Relaxed structures from a DFT study of interstitial N at the I2 stacking fault on (0001) in Zr (P63/mmc)

They can include metastable forms and reference structures, such as a clean host or a free molecule. Learned potentials proposed many of the starting structures, and made any amorphous part.

A guest at one site (NZr120), relaxed in r2SCAN:
121
Lattice="9.7341 -5.62 0 0 11.24 0 -1.6224 -0.9367 25.819" pbc="T T T"
Zr 6.49 -3.745 2.549
Zr 4.863 -0.936 2.548
Zr 8.109 -0.94 2.547
Zr 6.486 1.875 2.549
Zr 1.621 4.68 2.548
Zr 4.867 4.68 2.549
Zr 8.113 4.684 2.547
Zr 0.001 7.493 2.549
Zr 3.24 7.493 2.547
Zr 1.621 -0.938 2.565
Zr -0.003 1.873 2.565
Zr 3.243 1.873 2.564
Zr 4.864 -2.815 5.115
Zr 8.1 -2.805 5.13
Zr -0.012 -0.007 5.139
Zr 3.253 -0.006 5.138
Zr 6.492 0.002 5.115
Zr 1.621 2.82 5.138
Zr 4.874 2.815 5.131
Zr 8.11 2.806 5.115
Zr -0.006 5.621 5.115
Zr 3.247 5.621 5.115
Zr 6.485 5.621 5.115
Zr 1.621 8.417 5.13
Zr 6.48 -3.76 7.707
Zr 4.893 -0.956 7.694
Zr 1.618 -0.907 7.735
Zr 8.113 -0.931 7.707
Zr 0.023 1.855 7.735
Zr 3.212 1.854 7.735
Zr 6.489 1.86 7.707
Zr 1.618 4.716 7.694
Zr 4.855 4.69 7.707
Zr 8.076 4.663 7.696
Zr -0.016 7.492 7.707
Zr 3.25 7.492 7.707
N 1.617 0.934 8.982
Zr 4.851 -2.804 10.308
Zr 8.057 -2.786 10.321
Zr 0.02 0.012 10.313
Zr 3.215 0.011 10.313
Zr 6.472 0 10.309
Zr 1.617 2.779 10.313
Zr 4.91 2.835 10.32
Zr 8.116 2.816 10.31
Zr -0.003 5.604 10.308
Zr 3.236 5.605 10.309
Zr 6.496 5.621 10.31
Zr 1.616 8.371 10.321
Zr 8.121 -4.681 12.892
Zr 3.249 -1.867 12.891
Zr 6.492 -1.869 12.908
Zr 4.869 0.939 12.891
Zr 8.119 0.94 12.88
Zr 0.007 3.748 12.891
Zr 3.247 3.748 12.891
Zr 6.496 3.751 12.909
Zr 1.628 6.557 12.908
Zr 4.873 6.561 12.88
Zr 0.006 9.374 12.892
Zr 1.627 0.94 12.99
Zr 6.491 -3.754 15.484
Zr 1.629 -0.955 15.501
Zr 4.859 -0.925 15.484
Zr 8.126 -0.923 15.483
Zr -0.013 1.888 15.501
Zr 3.271 1.889 15.5
Zr 6.5 1.865 15.484
Zr 1.628 4.671 15.484
Zr 4.865 4.697 15.484
Zr 8.131 4.695 15.485
Zr -0.006 7.499 15.484
Zr 3.263 7.499 15.483
Zr 8.11 -4.683 18.077
Zr 3.251 -1.875 18.077
Zr 6.492 -1.871 18.063
Zr 1.625 0.938 18.074
Zr 4.873 0.937 18.077
Zr 8.115 0.938 18.076
Zr 6.492 3.748 18.063
Zr 0.001 3.753 18.077
Zr 3.248 3.752 18.077
Zr 1.625 6.558 18.063
Zr 4.87 6.559 18.076
Zr -0.001 9.366 18.077
Zr 6.492 -3.741 20.643
Zr 1.624 -0.932 20.645
Zr 4.873 -0.937 20.643
Zr 8.11 -0.937 20.643
Zr 0.005 1.873 20.645
Zr 3.243 1.873 20.645
Zr 6.492 1.879 20.642
Zr 1.624 4.689 20.643
Zr 4.874 4.683 20.642
Zr 8.11 4.683 20.643
Zr 0.006 7.493 20.643
Zr 3.243 7.492 20.643
Zr 8.112 -4.684 23.222
Zr 3.244 -1.872 23.22
Zr 6.489 -1.874 23.222
Zr 1.621 0.936 23.223
Zr 4.867 0.937 23.22
Zr 8.112 0.937 23.22
Zr 0 3.745 23.22
Zr 3.245 3.747 23.22
Zr 6.491 3.748 23.221
Zr 1.622 6.557 23.222
Zr 4.867 6.557 23.22
Zr -0.001 9.368 23.222
Zr 3.247 -3.745 25.793
Zr 6.494 -3.749 25.796
Zr -1.62 -0.935 25.8
Zr 1.621 -0.936 25.8
Zr 4.867 -0.935 25.793
Zr 0 1.872 25.8
Zr 3.243 1.873 25.797
Zr 6.49 1.874 25.793
Zr -1.62 4.685 25.793
Zr 1.623 4.683 25.793
Zr 4.867 4.684 25.793
Zr 0 7.498 25.796

A guest at one site (NZr120), relaxed in r2SCAN:
121
Lattice="9.7341 -5.62 0 0 11.24 0 -1.6224 -0.9367 25.819" pbc="T T T"
Zr 6.49 -3.748 2.546
Zr 0 7.494 2.546
Zr 1.621 -0.94 2.551
Zr 4.867 -0.938 2.551
Zr 8.109 -0.937 2.559
Zr -0.003 1.874 2.551
Zr 3.242 1.871 2.558
Zr 6.491 1.873 2.551
Zr 1.621 4.683 2.551
Zr 4.868 4.685 2.551
Zr 8.112 4.683 2.558
Zr 3.243 7.491 2.559
Zr 4.875 -2.813 5.121
Zr 8.103 -2.818 5.121
Zr 0.009 0.005 5.128
Zr 3.243 -0.022 5.121
Zr 6.478 0.005 5.128
Zr 1.603 2.82 5.121
Zr 4.883 2.819 5.12
Zr 8.118 2.803 5.121
Zr 0.001 5.628 5.121
Zr 3.244 5.607 5.128
Zr 6.486 5.628 5.121
Zr 1.612 8.426 5.121
Zr 3.239 1.87 7.633
Zr 6.484 -3.749 7.721
Zr 1.608 -0.945 7.718
Zr 4.871 -0.944 7.718
Zr 8.12 -0.948 7.702
Zr -0.014 1.865 7.718
Zr 6.494 1.865 7.716
Zr 1.618 4.69 7.718
Zr 4.863 4.691 7.716
Zr 8.095 4.674 7.702
Zr -0.004 7.49 7.721
Zr 3.24 7.506 7.702
Zr 4.862 -2.794 10.299
Zr 8.123 -2.821 10.298
Zr -0.054 -0.031 10.298
Zr 3.241 0.027 10.305
Zr 6.536 -0.031 10.294
Zr 1.644 2.793 10.305
Zr 4.841 2.795 10.301
Zr 8.092 2.799 10.297
Zr 0.011 5.607 10.299
Zr 6.47 5.609 10.297
Zr 3.241 5.676 10.294
Zr 1.619 8.445 10.298
N 3.245 1.874 11.598
Zr 8.132 -4.672 12.9
Zr 3.25 -1.929 12.902
Zr 6.48 -1.86 12.898
Zr 8.102 0.948 12.898
Zr 1.65 0.953 12.896
Zr 4.847 0.954 12.892
Zr 3.25 3.72 12.892
Zr -0.046 3.778 12.902
Zr 6.544 3.778 12.899
Zr 1.629 6.541 12.898
Zr 4.872 6.542 12.898
Zr 0.021 9.378 12.9
Zr 6.495 -3.743 15.475
Zr 1.628 -0.944 15.481
Zr 4.873 -0.943 15.479
Zr 8.105 -0.925 15.495
Zr -0.003 1.882 15.481
Zr 6.505 1.882 15.478
Zr 1.62 4.691 15.479
Zr 4.883 4.692 15.478
Zr 8.13 4.694 15.494
Zr 0.006 7.496 15.475
Zr 3.251 7.481 15.495
Zr 3.251 1.877 15.563
Zr 8.107 -4.676 18.076
Zr 3.247 -1.86 18.069
Zr 6.489 -1.881 18.076
Zr 1.608 0.928 18.076
Zr 4.888 0.927 18.076
Zr 8.121 0.945 18.075
Zr 0.013 3.742 18.069
Zr 6.481 3.742 18.069
Zr 3.247 3.769 18.076
Zr 1.616 6.56 18.076
Zr 4.879 6.561 18.075
Zr 0.004 9.359 18.076
Zr 1.623 -0.938 20.645
Zr 4.87 -0.936 20.645
Zr 8.116 -0.936 20.638
Zr -0.001 1.874 20.645
Zr 3.249 1.876 20.639
Zr 6.494 1.873 20.645
Zr 1.624 4.685 20.645
Zr 4.869 4.687 20.645
Zr 8.113 4.684 20.638
Zr 3.247 7.496 20.638
Zr 6.491 -3.747 20.651
Zr 0.001 7.495 20.651
Zr 8.112 -4.687 23.222
Zr 3.245 -1.876 23.221
Zr 6.493 -1.871 23.22
Zr 1.626 0.939 23.218
Zr 4.863 0.938 23.222
Zr 8.112 0.933 23.221
Zr -0.002 3.748 23.221
Zr 3.245 3.742 23.222
Zr 6.492 3.748 23.218
Zr 1.626 6.558 23.22
Zr 4.864 6.558 23.221
Zr -0.003 9.369 23.222
Zr 6.491 -3.742 25.794
Zr 1.624 -0.932 25.793
Zr 4.871 -0.938 25.795
Zr 8.11 -0.939 25.796
Zr 0.005 1.872 25.793
Zr 3.242 1.872 25.797
Zr 6.49 1.877 25.793
Zr 1.624 4.687 25.795
Zr 4.871 4.682 25.793
Zr 8.11 4.682 25.798
Zr 0.005 7.492 25.794
Zr 3.242 7.492 25.796

A guest at one site (NZr120), relaxed in r2SCAN:
121
Lattice="9.7341 -5.62 0 0 11.24 0 -1.6224 -0.9367 25.819" pbc="T T T"
Zr 6.473 -3.737 2.54
Zr 4.865 -0.95 2.539
Zr 8.125 -0.93 2.538
Zr 3.259 1.883 2.538
Zr 6.477 1.884 2.54
Zr 1.608 4.691 2.539
Zr 4.868 4.67 2.54
Zr -0.001 7.477 2.54
Zr 3.256 7.505 2.538
Zr 1.597 -0.922 2.576
Zr -0.001 1.847 2.576
Zr 8.133 4.698 2.574
Zr 4.857 -2.806 5.128
Zr 8.097 -2.793 5.107
Zr 3.262 0.003 5.106
Zr 6.488 0 5.092
Zr 1.632 2.826 5.106
Zr 4.871 2.814 5.128
Zr 8.101 2.793 5.106
Zr -0.003 5.613 5.128
Zr 3.243 5.621 5.092
Zr 6.468 5.622 5.106
Zr 1.629 8.412 5.107
Zr -0.003 0 5.287
Zr 6.492 -3.752 7.715
Zr 1.775 -1.028 7.706
Zr 4.933 -0.936 7.724
Zr 8.072 -0.877 7.726
N -0.004 -0.001 7.712
Zr 6.45 1.812 7.724
Zr 3.232 1.868 7.715
Zr -0.004 2.054 7.706
Zr 7.951 4.593 7.706
Zr 1.654 4.743 7.724
Zr 4.793 4.683 7.724
Zr 3.275 7.432 7.726
Zr -0.005 7.501 7.715
Zr -0.003 0 10.124
Zr 4.863 -2.812 10.307
Zr 8.105 -2.789 10.327
Zr 3.26 -0.013 10.324
Zr 1.617 2.832 10.324
Zr 4.86 2.808 10.305
Zr 8.089 2.797 10.325
Zr -0.005 5.62 10.307
Zr 6.465 5.609 10.325
Zr 1.635 8.416 10.327
Zr 6.484 -0.001 10.355
Zr 3.24 5.619 10.355
Zr 8.141 -4.692 12.865
Zr 3.259 -1.871 12.915
Zr 6.494 -1.871 12.911
Zr 1.606 0.929 12.864
Zr 4.872 0.946 12.911
Zr 8.124 0.943 12.911
Zr 3.254 3.75 12.911
Zr 6.486 3.747 12.915
Zr 0.007 3.761 12.915
Zr 1.625 6.562 12.911
Zr 4.877 6.567 12.911
Zr 0.005 9.399 12.865
Zr 6.509 -3.748 15.477
Zr 1.626 -0.929 15.473
Zr 4.876 -0.933 15.493
Zr 8.119 -0.928 15.492
Zr 0.007 1.876 15.473
Zr 3.239 1.872 15.476
Zr 6.493 1.878 15.492
Zr 1.629 4.692 15.493
Zr 4.871 4.687 15.492
Zr 8.121 4.69 15.474
Zr 0.007 7.514 15.477
Zr 3.254 7.498 15.492
Zr 8.116 -4.682 18.066
Zr 3.245 -1.869 18.073
Zr 6.493 -1.872 18.071
Zr 1.626 0.941 18.065
Zr 4.868 0.943 18.071
Zr 8.118 0.939 18.071
Zr 0.002 3.747 18.073
Zr 3.249 3.747 18.071
Zr 6.497 3.753 18.074
Zr 1.624 6.562 18.071
Zr 4.871 6.564 18.071
Zr 0.001 9.373 18.066
Zr 6.493 -3.745 20.639
Zr 1.624 -0.934 20.639
Zr 4.869 -0.934 20.639
Zr 8.114 -0.933 20.642
Zr 0.001 1.876 20.639
Zr 3.245 1.875 20.64
Zr 6.491 1.877 20.64
Zr 1.625 4.687 20.639
Zr 4.87 4.686 20.64
Zr 8.115 4.687 20.645
Zr 0.002 7.499 20.639
Zr 3.247 7.496 20.642
Zr 8.113 -4.679 23.222
Zr 3.243 -1.864 23.216
Zr 6.484 -1.876 23.216
Zr 1.618 0.936 23.216
Zr 4.874 0.937 23.216
Zr 8.112 0.944 23.216
Zr 0.005 3.743 23.216
Zr 6.488 3.748 23.224
Zr 3.247 3.755 23.216
Zr 1.616 6.557 23.216
Zr 4.872 6.555 23.216
Zr 0.003 9.368 23.222
Zr 3.247 -3.745 25.776
Zr 6.495 -3.749 25.798
Zr -1.621 -0.934 25.807
Zr 1.617 -0.937 25.799
Zr 4.868 -0.934 25.792
Zr 8.113 -0.933 25.776
Zr -0.005 1.872 25.799
Zr 3.245 1.875 25.776
Zr 6.49 1.881 25.799
Zr 1.623 4.685 25.792
Zr 4.873 4.683 25.799
Zr -0.001 7.502 25.798

A guest at one site (NZr120), relaxed in r2SCAN:
121
Lattice="9.7341 -5.62 0 0 11.24 0 -1.6224 -0.9367 25.819" pbc="T T T"
Zr 8.095 -2.8 0
Zr 4.884 2.819 0
Zr 1.622 8.41 0
Zr 6.488 -3.751 2.569
Zr 1.621 -0.949 2.559
Zr 4.875 -0.943 2.556
Zr 8.112 -0.937 2.57
Zr -0.012 1.878 2.559
Zr 3.253 1.878 2.558
Zr 6.488 1.87 2.569
Zr 1.621 4.693 2.556
Zr 4.864 4.684 2.569
Zr 8.101 4.677 2.556
Zr -0.004 7.493 2.569
Zr 3.245 7.494 2.57
Zr 4.866 -2.81 5.139
Zr 8.111 -2.812 5.141
Zr -0.003 -0.002 5.128
Zr 3.244 -0.002 5.127
Zr 6.486 -0.002 5.138
Zr 1.62 2.81 5.127
Zr 4.864 2.808 5.141
Zr 8.11 2.81 5.139
Zr 0 5.619 5.139
Zr 3.242 5.618 5.138
Zr 6.489 5.618 5.139
Zr 1.62 8.43 5.141
Zr 6.483 -3.751 7.723
Zr 1.617 -0.938 7.719
Zr 4.858 -0.938 7.719
Zr 8.105 -0.94 7.722
Zr -0.004 1.869 7.719
Zr 3.238 1.869 7.718
Zr 6.484 1.869 7.723
Zr 1.617 4.676 7.719
Zr 4.861 4.68 7.723
Zr 8.109 4.681 7.719
Zr -0.007 7.49 7.723
Zr 3.239 7.489 7.722
Zr 4.86 -2.813 10.306
Zr 8.106 -2.814 10.307
Zr -0.006 -0.004 10.305
Zr 3.238 -0.003 10.305
Zr 6.483 -0.004 10.307
Zr 1.617 2.805 10.305
Zr 4.86 2.806 10.305
Zr 8.106 2.806 10.307
Zr -0.006 5.615 10.306
Zr 3.238 5.616 10.307
Zr 6.483 5.617 10.307
Zr 1.616 8.427 10.307
Zr 8.119 -4.681 12.895
Zr 3.251 -1.869 12.894
Zr 6.497 -1.871 12.895
Zr 1.629 0.94 12.895
Zr 4.874 0.94 12.894
Zr 8.118 0.94 12.894
Zr 0.007 3.749 12.894
Zr 3.251 3.75 12.894
Zr 6.496 3.75 12.895
Zr 1.628 6.561 12.895
Zr 4.874 6.56 12.894
Zr 0.006 9.371 12.895
Zr 6.499 -3.745 15.482
Zr 1.627 -0.932 15.482
Zr 4.874 -0.932 15.478
Zr 8.118 -0.932 15.478
Zr 0.006 1.875 15.482
Zr 3.248 1.875 15.481
Zr 6.496 1.876 15.478
Zr 1.63 4.687 15.478
Zr 4.873 4.687 15.478
Zr 8.119 4.687 15.483
Zr 0.006 7.501 15.482
Zr 3.252 7.496 15.478
Zr 8.113 -4.682 18.073
Zr 3.246 -1.871 18.059
Zr 6.491 -1.874 18.062
Zr 1.625 0.938 18.073
Zr 4.868 0.939 18.062
Zr 8.115 0.939 18.062
Zr 0.003 3.747 18.059
Zr 3.247 3.746 18.062
Zr 6.493 3.748 18.06
Zr 1.623 6.558 18.062
Zr 4.87 6.558 18.062
Zr 0.002 9.367 18.073
Zr 6.482 -3.741 20.644
Zr 1.634 -0.942 20.642
Zr 4.869 -0.933 20.631
Zr 8.111 -0.937 20.631
Zr 0.002 1.886 20.642
Zr 3.255 1.879 20.645
Zr 6.493 1.873 20.631
Zr 1.627 4.683 20.631
Zr 4.868 4.686 20.631
Zr 8.104 4.679 20.642
Zr 0.001 7.484 20.644
Zr 3.244 7.493 20.631
Zr 8.138 -4.698 23.228
Zr 3.262 -1.883 23.201
Zr 6.491 -1.869 23.214
Zr 1.595 0.921 23.226
Zr 4.87 0.934 23.214
Zr 8.108 0.935 23.214
Zr 6.473 3.737 23.2
Zr 0 3.766 23.201
Zr 3.244 3.75 23.214
Zr 1.626 6.556 23.214
Zr 4.864 6.554 23.214
Zr 0 9.397 23.228
N 0 0 24.51
Zr -1.595 -0.921 25.793
Zr 1.596 -0.922 25.792
Zr 4.87 -0.934 25.806
Zr 8.108 -0.936 25.806
Zr 0 1.843 25.792
Zr 6.49 1.87 25.806
Zr 1.626 4.685 25.806
Zr 4.864 4.686 25.806
Zr 3.244 7.489 25.806
